Relaxed structures: Pnma Ni2Ge(101) on Imm2 Cu2GeTe3(010)

3 cells of Ni2Ge(101) on 4 of Cu2GeTe3(010), with [10-1] along [100]; the film is strained by +3.6% and −2.4% in the plane and −0.6% along its normal. The learned potential PET-MAD placed the film on the substrate, for up to three pairs of terminations. DFT then relaxed up to 6 Å on each side of the interface, with the rest of the substrate held and the rest of the film rigid, and the same atoms of each slab alone.

The interface (16 Cu, 44 Ge, 72 Ni and 24 Te atoms), relaxed in r2SCAN+rVV10:
156
Lattice="8.5597 0 0 0 11.7723 0 0 0 38.4" pbc="T T F"
Te 2.133 4.366 7.295
Te 6.413 4.366 7.295
Te 2.133 10.252 7.295
Te 6.413 10.252 7.295
Cu 4.275 5.487 7.975
Cu 8.555 5.487 7.975
Cu 4.275 11.373 7.975
Cu 8.555 11.373 7.975
Ge 2.137 3.132 9.549
Ge 6.417 3.132 9.549
Ge 2.137 9.018 9.549
Ge 6.417 9.018 9.549
Te 4.277 1.495 9.595
Te 8.557 1.495 9.595
Te 4.277 7.381 9.595
Te 8.557 7.381 9.595
Cu 0.002 0.016 11.674
Cu 4.282 0.016 11.674
Cu 0.002 5.902 11.674
Cu 4.282 5.902 11.674
Te 2.141 4.535 11.75
Te 6.421 4.535 11.75
Te 2.141 10.421 11.75
Te 6.421 10.421 11.75
Te 4.292 1.674 13.577
Te 0.007 1.515 13.724
Cu 2.1 2.912 13.689
Te 4.285 7.436 13.684
Cu 6.424 8.795 13.712
Cu 6.476 2.949 13.761
Te 8.528 7.405 13.762
Cu 2.113 8.776 13.751
Ge 4.336 0.147 15.641
Te 1.951 4.48 15.709
Ge 4.259 5.821 15.736
Te 6.415 10.292 15.8
Te 2.292 10.235 15.899
Ge 0.064 0.184 16.004
Te 6.47 4.259 15.957
Ge 8.483 6.32 16.206
Te 3.947 1.801 17.688
Te 4.499 7.379 17.852
Cu 1.881 3.44 17.989
Cu 6.262 2.886 18.127
Cu 6.006 9.502 18.205
Te 8.558 8.769 18.332
Te 0.077 1.772 18.381
Cu 2.51 9.876 18.476
Ge 3.015 0.162 19.775
Ge 3.018 4.219 19.864
Ge 2.889 7.974 20.007
Ni 4.749 2.13 20.106
Ni 4.691 6.101 20.093
Ni 4.605 9.975 20.171
Ni 0.727 0.283 20.325
Ge 6.108 4.178 20.264
Ni 7.342 9.959 20.277
Ge 6.024 0.092 20.43
Ni 7.247 2.113 20.392
Ni 0.706 3.991 20.38
Ni 7.328 6.146 20.378
Ni 0.632 7.963 20.517
Ge 6.04 8.058 20.63
Ni 2.466 2.166 21.001
Ni 2.34 10.025 21.01
Ni 2.365 6.039 21.102
Ni 4.13 0.196 21.884
Ni 4.238 4.108 21.859
Ge 0.368 2.136 21.997
Ge 0.304 5.99 22.048
Ni 4.126 8.021 21.987
Ge 0.304 9.994 22.032
Ni 7.575 0.171 22.225
Ni 7.526 4.058 22.188
Ni 5.782 2.112 22.399
Ni 5.808 6.071 22.397
Ni 7.632 8.005 22.434
Ni 5.803 9.983 22.394
Ni 1.646 0.16 22.717
Ni 1.701 4.084 22.743
Ni 1.666 8.021 22.76
Ge 3.485 2.156 23.045
Ge 3.46 10.01 23.039
Ge 3.507 6.026 23.092
Ge 5.896 0.167 23.847
Ge 5.906 4.08 23.843
Ge 5.852 8.015 23.882
Ni 7.669 2.118 24.068
Ni 7.647 5.99 24.124
Ni 7.645 10.01 24.119
Ni 3.542 0.175 24.466
Ni 1.671 2.114 24.494
Ni 3.559 4.078 24.486
Ni 1.659 6.04 24.503
Ni 3.517 8.025 24.491
Ni 1.661 9.977 24.514
Ge 0.365 0.17 24.748
Ge 0.373 4.067 24.749
Ge 0.348 8.009 24.742
Ni 5.221 2.122 25.004
Ni 5.221 6.046 25.004
Ni 5.221 9.97 25.004
Ni 6.934 0.18 25.988
Ni 6.934 4.104 25.988
Ni 6.934 8.028 25.988
Ge 3.236 2.144 26.262
Ge 3.236 6.068 26.262
Ge 3.236 9.992 26.262
Ni 1.95 0.182 26.495
Ni 0.071 2.139 26.488
Ni 1.95 4.106 26.495
Ni 0.071 6.063 26.488
Ni 1.95 8.03 26.495
Ni 0.071 9.987 26.488
Ni 4.516 0.179 26.837
Ni 4.516 4.103 26.837
Ni 4.516 8.027 26.837
Ge 6.29 2.141 27.116
Ge 6.29 6.065 27.116
Ge 6.29 9.989 27.116
Ge 0.13 0.178 27.964
Ge 0.13 4.102 27.964
Ge 0.13 8.026 27.964
Ni 1.853 2.145 28.241
Ni 1.853 6.069 28.241
Ni 1.853 9.993 28.241
Ni 6.349 0.178 28.527
Ni 6.349 4.102 28.527
Ni 6.349 8.026 28.527
Ni 4.59 2.144 28.678
Ni 4.59 6.068 28.678
Ni 4.59 9.992 28.678
Ge 3.24 0.183 28.934
Ge 3.24 4.107 28.934
Ge 3.24 8.031 28.934
Ni 7.946 2.14 29.082
Ni 7.946 6.064 29.082
Ni 7.946 9.988 29.082
Ni 1.221 0.185 30.037
Ni 1.221 4.109 30.037
Ni 1.221 8.033 30.037
Ni 4.873 0.18 30.515
Ni 2.928 2.146 30.478
Ni 4.873 4.104 30.515
Ni 2.928 6.07 30.478
Ni 4.873 8.028 30.515
Ni 2.928 9.994 30.478
Ni 7.471 0.176 30.747
Ge 6.058 2.142 30.675
Ni 7.471 4.1 30.747
Ge 6.058 6.066 30.675
Ni 7.471 8.024 30.747
Ge 6.058 9.99 30.675
Ge 0.594 2.148 31.151
Ge 0.594 6.072 31.151
Ge 0.594 9.996 31.151

The strained slab of Pnma Ni2Ge(101) alone (36 Ge and 72 Ni atoms), relaxed in r2SCAN+rVV10:
108
Lattice="8.5597 0 0 0 11.7723 0 0 0 25.6" pbc="T T F"
Ge 2.933 0.159 7.161
Ge 2.933 4.083 7.162
Ge 2.933 8.007 7.161
Ge 6.007 0.158 7.508
Ni 4.616 2.12 7.53
Ge 6.006 4.082 7.505
Ni 4.616 6.044 7.53
Ge 6.007 8.006 7.507
Ni 4.616 9.968 7.53
Ni 7.182 2.12 7.744
Ni 7.182 6.044 7.744
Ni 7.182 9.968 7.744
Ni 0.644 0.159 7.813
Ni 0.644 4.083 7.813
Ni 0.644 8.007 7.813
Ni 2.341 2.121 8.294
Ni 2.341 6.045 8.294
Ni 2.342 9.969 8.294
Ni 4.173 0.157 9.214
Ni 4.175 4.081 9.215
Ni 4.174 8.006 9.214
Ge 0.282 2.122 9.286
Ge 0.281 6.045 9.285
Ge 0.282 9.969 9.286
Ni 7.439 0.159 9.509
Ni 7.437 4.083 9.507
Ni 7.438 8.007 9.508
Ni 5.726 2.118 9.746
Ni 5.726 6.043 9.746
Ni 5.726 9.967 9.746
Ni 1.673 0.159 10.063
Ni 1.674 4.083 10.064
Ni 1.674 8.007 10.063
Ge 3.418 2.12 10.34
Ge 3.418 6.044 10.34
Ge 3.418 9.968 10.34
Ge 5.855 0.156 11.175
Ge 5.856 4.08 11.175
Ge 5.855 8.004 11.175
Ni 7.647 2.124 11.376
Ni 7.647 6.047 11.376
Ni 7.647 9.972 11.376
Ni 3.52 0.157 11.797
Ni 1.634 2.123 11.815
Ni 3.521 4.081 11.797
Ni 1.634 6.047 11.815
Ni 3.52 8.005 11.797
Ni 1.634 9.971 11.815
Ge 0.333 0.162 12.042
Ge 0.334 4.086 12.043
Ge 0.334 8.01 12.043
Ni 5.197 2.116 12.308
Ni 5.197 6.04 12.308
Ni 5.197 9.964 12.308
Ni 6.91 0.174 13.291
Ni 6.91 4.098 13.291
Ni 6.91 8.022 13.291
Ge 3.212 2.138 13.566
Ge 3.212 6.062 13.566
Ge 3.212 9.986 13.566
Ni 1.926 0.175 13.798
Ni 0.047 2.133 13.791
Ni 1.926 4.099 13.798
Ni 0.047 6.057 13.791
Ni 1.926 8.024 13.798
Ni 0.047 9.981 13.791
Ni 4.492 0.172 14.141
Ni 4.492 4.096 14.141
Ni 4.492 8.021 14.141
Ge 6.266 2.135 14.42
Ge 6.266 6.059 14.42
Ge 6.266 9.983 14.42
Ge 0.106 0.172 15.267
Ge 0.106 4.096 15.267
Ge 0.106 8.02 15.267
Ni 1.829 2.139 15.544
Ni 1.829 6.063 15.544
Ni 1.829 9.987 15.544
Ni 6.326 0.172 15.831
Ni 6.326 4.096 15.831
Ni 6.326 8.02 15.831
Ni 4.566 2.138 15.981
Ni 4.566 6.062 15.981
Ni 4.566 9.986 15.981
Ge 3.216 0.177 16.238
Ge 3.216 4.101 16.238
Ge 3.216 8.025 16.238
Ni 7.922 2.134 16.385
Ni 7.922 6.058 16.385
Ni 7.922 9.982 16.385
Ni 1.197 0.179 17.341
Ni 1.197 4.103 17.341
Ni 1.197 8.027 17.341
Ni 4.849 0.174 17.819
Ni 2.905 2.139 17.781
Ni 4.849 4.098 17.819
Ni 2.905 6.064 17.781
Ni 4.849 8.022 17.819
Ni 2.905 9.988 17.781
Ge 6.035 2.136 17.979
Ge 6.035 6.06 17.979
Ge 6.035 9.984 17.979
Ni 7.447 0.17 18.051
Ni 7.447 4.094 18.051
Ni 7.447 8.018 18.051
Ge 0.57 2.142 18.454
Ge 0.57 6.066 18.454
Ge 0.57 9.99 18.454

The interface (16 Cu, 44 Ge, 72 Ni and 24 Te atoms), relaxed in r2SCAN+rVV10:
156
Lattice="8.5597 0 0 0 11.7723 0 0 0 38.4" pbc="T T F"
Te 2.133 4.366 7.491
Te 6.413 4.366 7.491
Te 2.133 10.252 7.491
Te 6.413 10.252 7.491
Cu 4.275 5.487 8.171
Cu 8.555 5.487 8.171
Cu 4.275 11.373 8.171
Cu 8.555 11.373 8.171
Ge 2.137 3.132 9.745
Ge 6.417 3.132 9.745
Ge 2.137 9.018 9.745
Ge 6.417 9.018 9.745
Te 4.277 1.495 9.791
Te 8.557 1.495 9.791
Te 4.277 7.381 9.791
Te 8.557 7.381 9.791
Cu 0.002 0.016 11.87
Cu 4.282 0.016 11.87
Te 2.141 4.535 11.946
Te 6.421 4.535 11.946
Cu 0.002 5.902 11.87
Cu 4.282 5.902 11.87
Te 2.141 10.421 11.946
Te 6.421 10.421 11.946
Te 0.04 7.529 13.844
Te 4.323 7.499 13.837
Te 4.294 1.562 13.883
Cu 2.099 2.849 13.873
Cu 6.458 2.849 13.855
Cu 2.194 8.834 13.929
Te 8.553 1.437 13.977
Cu 6.458 8.879 14.007
Te 6.403 4.411 15.901
Ge 4.195 5.906 15.878
Te 1.967 4.316 15.962
Ge 8.481 6.14 16.041
Te 2.373 10.307 16.039
Ge 4.478 0.185 16.116
Te 6.534 10.179 16.233
Ge 0.147 0.207 16.357
Te 4.314 2.169 18.013
Cu 1.96 3.106 18.184
Te 4.27 7.241 18.161
Te 0.276 7.788 18.233
Cu 6.412 8.627 18.286
Te 8.024 2.183 18.396
Cu 6.236 4.404 18.424
Cu 2.526 9.669 18.458
Ni 6.037 6.473 19.848
Ni 6.011 2.446 19.911
Ni 6.149 10.361 20.038
Ge 2.191 0.459 20.145
Ge 2.125 4.51 20.099
Ni 0.908 6.452 20.333
Ni 7.707 0.583 20.386
Ni 0.989 2.45 20.378
Ni 7.663 4.405 20.409
Ge 2.291 8.342 20.411
Ni 7.704 8.395 20.429
Ni 1.004 10.301 20.427
Ni 3.525 2.405 20.565
Ni 3.534 6.36 20.608
Ni 3.574 10.356 20.676
Ge 5.267 4.486 20.827
Ge 5.241 0.5 20.878
Ge 5.315 8.432 20.973
Ge 7.681 2.507 21.841
Ge 7.654 6.383 21.768
Ge 7.705 10.378 21.794
Ni 0.875 0.529 22.198
Ni 0.866 4.492 22.155
Ni 3.484 4.451 22.328
Ni 0.858 8.379 22.259
Ni 3.467 0.542 22.414
Ni 5.343 2.511 22.387
Ni 5.35 6.425 22.403
Ni 3.509 8.379 22.49
Ni 5.335 10.376 22.485
Ge 2.183 2.517 22.621
Ge 2.207 6.399 22.697
Ge 2.196 10.349 22.727
Ni 7.031 0.548 22.981
Ni 7.012 4.465 23.004
Ni 7.026 8.382 22.954
Ni 0.222 2.518 23.95
Ni 0.188 6.442 23.92
Ni 0.187 10.364 23.941
Ge 5.038 0.575 24.189
Ge 5.007 4.478 24.175
Ge 5.084 8.418 24.244
Ni 3.741 2.521 24.391
Ni 3.783 6.47 24.446
Ni 1.9 0.539 24.484
Ni 1.909 4.469 24.458
Ni 1.899 8.387 24.503
Ni 3.778 10.381 24.469
Ni 6.325 2.522 24.775
Ni 6.338 6.428 24.772
Ni 6.342 10.39 24.792
Ge 8.115 0.562 25.086
Ge 8.115 4.486 25.086
Ge 8.115 8.411 25.086
Ge 1.982 2.497 25.924
Ge 1.982 6.421 25.924
Ge 1.982 10.346 25.924
Ni 3.722 0.593 26.231
Ni 3.722 4.517 26.231
Ni 3.722 8.441 26.231
Ni 8.16 2.518 26.536
Ni 8.16 6.443 26.536
Ni 8.16 10.367 26.536
Ni 6.33 0.552 26.563
Ni 6.33 4.476 26.563
Ni 6.33 8.4 26.563
Ge 5.077 2.525 26.859
Ge 5.077 6.449 26.859
Ge 5.077 10.373 26.859
Ni 1.297 0.542 27.061
Ni 1.297 4.466 27.061
Ni 1.297 8.39 27.061
Ni 3.065 2.529 27.973
Ni 3.065 6.453 27.973
Ni 3.065 10.377 27.973
Ge 7.885 0.562 28.367
Ge 7.885 4.486 28.367
Ge 7.885 8.41 28.367
Ni 4.829 0.561 28.546
Ni 4.829 4.485 28.546
Ni 4.829 8.409 28.546
Ni 6.605 2.525 28.64
Ni 6.605 6.449 28.64
Ni 6.605 10.374 28.64
Ni 0.684 2.522 28.761
Ni 0.684 6.446 28.761
Ni 0.684 10.37 28.761
Ge 2.458 0.565 29.151
Ge 2.458 4.489 29.151
Ge 2.458 8.413 29.151
Ni 6.592 0.56 30.409
Ni 6.592 4.484 30.409
Ni 6.592 8.408 30.409
Ni 0.589 0.564 30.515
Ni 2.432 2.526 30.531
Ge 5.06 2.526 30.464
Ni 0.589 4.488 30.515
Ge 5.06 6.45 30.464
Ni 2.432 6.45 30.531
Ni 0.589 8.412 30.515
Ni 2.432 10.374 30.531
Ge 5.06 10.374 30.464
Ni 3.977 0.564 30.884
Ge 8.017 2.526 30.941
Ni 3.977 4.488 30.884
Ge 8.017 6.45 30.941
Ni 3.977 8.412 30.884
Ge 8.017 10.374 30.941

The strained slab of Pnma Ni2Ge(101) alone (36 Ge and 72 Ni atoms), relaxed in r2SCAN+rVV10:
108
Lattice="8.5597 0 0 0 11.7723 0 0 0 24" pbc="T T F"
Ge 2.107 0.541 6.588
Ni 6.115 2.504 6.591
Ge 2.107 4.465 6.588
Ni 6.115 6.428 6.59
Ge 2.107 8.389 6.588
Ni 6.115 10.352 6.59
Ge 5.06 0.542 7.033
Ni 7.671 0.544 6.977
Ni 0.957 2.503 6.995
Ge 5.059 4.466 7.033
Ni 7.672 4.468 6.977
Ni 0.957 6.428 6.995
Ge 5.06 8.39 7.034
Ni 7.672 8.392 6.977
Ni 0.957 10.352 6.995
Ni 3.49 2.501 7.119
Ni 3.489 6.425 7.119
Ni 3.489 10.349 7.119
Ge 7.623 2.506 8.326
Ge 7.623 6.431 8.326
Ge 7.623 10.355 8.326
Ni 0.86 0.543 8.721
Ni 0.86 4.467 8.721
Ni 0.86 8.391 8.721
Ni 3.49 0.539 8.845
Ni 3.49 4.463 8.845
Ni 3.49 8.387 8.845
Ni 5.27 2.506 8.941
Ni 5.27 6.431 8.941
Ni 5.27 10.354 8.941
Ge 2.204 2.502 9.164
Ge 2.204 6.426 9.164
Ge 2.204 10.35 9.165
Ni 7.035 0.545 9.526
Ni 7.035 4.469 9.526
Ni 7.035 8.393 9.525
Ni 0.207 2.51 10.43
Ni 0.207 6.434 10.43
Ni 0.207 10.358 10.43
Ge 5.015 0.554 10.637
Ge 5.015 4.478 10.637
Ge 5.015 8.402 10.637
Ni 3.757 2.52 10.941
Ni 3.757 6.444 10.941
Ni 3.757 10.368 10.941
Ni 1.92 0.533 10.97
Ni 1.92 4.457 10.97
Ni 1.92 8.382 10.97
Ni 6.33 2.512 11.268
Ni 6.33 6.436 11.268
Ni 6.33 10.36 11.268
Ge 8.121 0.552 11.578
Ge 8.121 4.476 11.578
Ge 8.121 8.4 11.578
Ge 1.988 2.487 12.417
Ge 1.988 6.411 12.417
Ge 1.988 10.335 12.417
Ni 3.728 0.583 12.723
Ni 3.728 4.507 12.723
Ni 3.728 8.431 12.723
Ni 8.166 2.508 13.028
Ni 8.166 6.432 13.028
Ni 8.166 10.356 13.028
Ni 6.336 0.542 13.055
Ni 6.336 4.466 13.055
Ni 6.336 8.39 13.055
Ge 5.083 2.515 13.351
Ge 5.083 6.439 13.351
Ge 5.083 10.363 13.351
Ni 1.303 0.532 13.553
Ni 1.303 4.456 13.553
Ni 1.303 8.38 13.553
Ni 3.071 2.518 14.465
Ni 3.071 6.442 14.465
Ni 3.071 10.366 14.465
Ge 7.891 0.551 14.859
Ge 7.891 4.476 14.859
Ge 7.891 8.4 14.859
Ni 4.835 0.55 15.038
Ni 4.835 4.474 15.038
Ni 4.835 8.399 15.038
Ni 6.611 2.515 15.132
Ni 6.611 6.439 15.132
Ni 6.611 10.363 15.132
Ni 0.69 2.512 15.253
Ni 0.69 6.436 15.253
Ni 0.69 10.36 15.253
Ge 2.463 0.554 15.643
Ge 2.463 4.478 15.643
Ge 2.463 8.402 15.643
Ni 6.598 0.55 16.901
Ni 6.598 4.474 16.901
Ni 6.598 8.398 16.901
Ni 0.595 0.554 17.007
Ni 2.438 2.516 17.023
Ge 5.066 2.515 16.956
Ni 0.595 4.478 17.007
Ni 2.438 6.44 17.023
Ge 5.066 6.439 16.956
Ni 0.595 8.402 17.007
Ni 2.438 10.364 17.023
Ge 5.066 10.364 16.956
Ni 3.982 0.554 17.376
Ge 8.023 2.516 17.433
Ni 3.982 4.478 17.376
Ge 8.023 6.44 17.433
Ni 3.982 8.402 17.376
Ge 8.023 10.364 17.433
